Relaxed crystal structures

NiRh3Al4 (I4/mmm), relaxed in r2SCAN:
{"group": "I4/mmm", "cell": {"a": 4.206, "c": 11.673}, "sites": [["Ni", "2a", 0, 0, 0], ["Rh", "2b", 0, 0, 0.5], ["Rh", "4e", 0, 0, 0.249], ["Al", "8g", 0, 0.5, 0.1222]]}

LaPt5Al2 (I4/mmm), relaxed in r2SCAN:
{"group": "I4/mmm", "cell": {"a": 4.16, "c": 15.382}, "sites": [["La", "2a", 0, 0, 0], ["Pt", "2b", 0, 0, 0.5], ["Pt", "8g", 0, 0.5, 0.1491], ["Al", "4e", 0, 0, 0.2519]]}

YRh2Pt5Al4 (I4/mmm), relaxed in r2SCAN:
{"group": "I4/mmm", "cell": {"a": 4.132, "c": 21.013}, "sites": [["Y", "2a", 0, 0, 0], ["Pt", "2b", 0, 0, 0.5], ["Pt", "8g", 0, 0.5, 0.1026], ["Rh", "4d", 0, 0.5, 0.25], ["Al", "4e", 0, 0, 0.1776], ["Al", "4e", 0, 0, 0.3246]]}

YPt7Al4 (I4/mmm), relaxed in r2SCAN:
{"group": "I4/mmm", "cell": {"a": 4.129, "c": 21.598}, "sites": [["Y", "2a", 0, 0, 0], ["Pt", "2b", 0, 0, 0.5], ["Pt", "8g", 0, 0.5, 0.0994], ["Pt", "4d", 0, 0.5, 0.25], ["Al", "4e", 0, 0, 0.1727], ["Al", "4e", 0, 0, 0.3291]]}

Pt2HfAl (Fm-3m), relaxed in r2SCAN:
{"group": "Fm-3m", "cell": {"a": 6.42}, "sites": [["Pt", "8c", 0.25, 0.25, 0.25], ["Hf", "4a", 0, 0, 0], ["Al", "4b", 0.5, 0.5, 0.5]]}

YPdPt4Al2 (I4/mmm), relaxed in r2SCAN:
{"group": "I4/mmm", "cell": {"a": 4.09, "c": 15.087}, "sites": [["Y", "2a", 0, 0, 0], ["Pd", "2b", 0, 0, 0.5], ["Pt", "8g", 0, 0.5, 0.1442], ["Al", "4e", 0, 0, 0.2525]]}

YRh2PdPt4Al4 (I4/mmm), relaxed in r2SCAN:
{"group": "I4/mmm", "cell": {"a": 4.127, "c": 21.064}, "sites": [["Y", "2a", 0, 0, 0], ["Pd", "2b", 0, 0, 0.5], ["Pt", "8g", 0, 0.5, 0.1024], ["Rh", "4d", 0, 0.5, 0.25], ["Al", "4e", 0, 0, 0.1776], ["Al", "4e", 0, 0, 0.3248]]}

ZrRh2Pt5Al4 (I4/mmm), relaxed in r2SCAN:
{"group": "I4/mmm", "cell": {"a": 4.062, "c": 21.251}, "sites": [["Zr", "2a", 0, 0, 0], ["Pt", "2b", 0, 0, 0.5], ["Pt", "8g", 0, 0.5, 0.0964], ["Rh", "4d", 0, 0.5, 0.25], ["Al", "4e", 0, 0, 0.1771], ["Al", "4e", 0, 0, 0.3258]]}

YRh2Pt4AuAl4 (I4/mmm), relaxed in r2SCAN:
{"group": "I4/mmm", "cell": {"a": 4.168, "c": 20.977}, "sites": [["Y", "2a", 0, 0, 0], ["Au", "2b", 0, 0, 0.5], ["Pt", "8g", 0, 0.5, 0.1033], ["Rh", "4d", 0, 0.5, 0.25], ["Al", "4e", 0, 0, 0.1779], ["Al", "4e", 0, 0, 0.3238]]}

YIr2Pt5Al4 (I4/mmm), relaxed in r2SCAN:
{"group": "I4/mmm", "cell": {"a": 4.134, "c": 21.106}, "sites": [["Y", "2a", 0, 0, 0], ["Pt", "2b", 0, 0, 0.5], ["Pt", "8g", 0, 0.5, 0.102], ["Ir", "4d", 0, 0.5, 0.25], ["Al", "4e", 0, 0, 0.1767], ["Al", "4e", 0, 0, 0.3252]]}

LaRh2Pt5Al4 (I4/mmm), relaxed in r2SCAN:
{"group": "I4/mmm", "cell": {"a": 4.174, "c": 21.369}, "sites": [["La", "2a", 0, 0, 0], ["Pt", "2b", 0, 0, 0.5], ["Pt", "8g", 0, 0.5, 0.1071], ["Rh", "4d", 0, 0.5, 0.25], ["Al", "4e", 0, 0, 0.1792], ["Al", "4e", 0, 0, 0.3229]]}

YPt7Al4 (Immm), no spin, relaxed in r2SCAN:
{"group": "Immm", "cell": {"a": 4.125, "b": 4.131, "c": 21.609}, "sites": [["Y", "2a", 0, 0, 0], ["Pt", "2c", 0.5, 0.5, 0], ["Pt", "4j", 0.5, 0, 0.0995], ["Pt", "4j", 0.5, 0, 0.2524], ["Pt", "4j", 0.5, 0, 0.4008], ["Al", "4i", 0, 0, 0.1725], ["Al", "4i", 0, 0, 0.3293]]}

YPdPt6Al4 (I4/mmm), relaxed in r2SCAN:
{"group": "I4/mmm", "cell": {"a": 4.158, "c": 21.316}, "sites": [["Y", "2a", 0, 0, 0], ["Pd", "2b", 0, 0, 0.5], ["Pt", "8g", 0, 0.5, 0.1001], ["Pt", "4d", 0, 0.5, 0.25], ["Al", "4e", 0, 0, 0.173], ["Al", "4e", 0, 0, 0.3291]]}

YPdPt6Al4 (P-6m2), relaxed in r2SCAN:
{"group": "P-6m2", "cell": {"a": 4.28, "c": 12.161}, "sites": [["Y", "1a", 0, 0, 0], ["Pd", "1b", 0, 0, 0.5], ["Pt", "2h", "1/3", "2/3", 0.1315], ["Al", "2i", "2/3", "1/3", 0.181], ["Pt", "2g", 0, 0, 0.2582], ["Al", "2h", "1/3", "2/3", 0.3558], ["Pt", "2i", "2/3", "1/3", 0.3852]]}

YPdPt6Al4 (I-4m2), relaxed in r2SCAN:
{"group": "I-4m2", "cell": {"a": 4.158, "c": 21.266}, "sites": [["Y", "2a", 0, 0, 0], ["Pt", "2b", 0, 0, 0.5], ["Pd", "2c", 0, 0.5, 0.25], ["Pt", "2d", 0, 0.5, 0.75], ["Pt", "4f", 0, 0.5, 0.1016], ["Pt", "4f", 0, 0.5, 0.901], ["Al", "4e", 0, 0, 0.1735], ["Al", "4e", 0, 0, 0.3286]]}
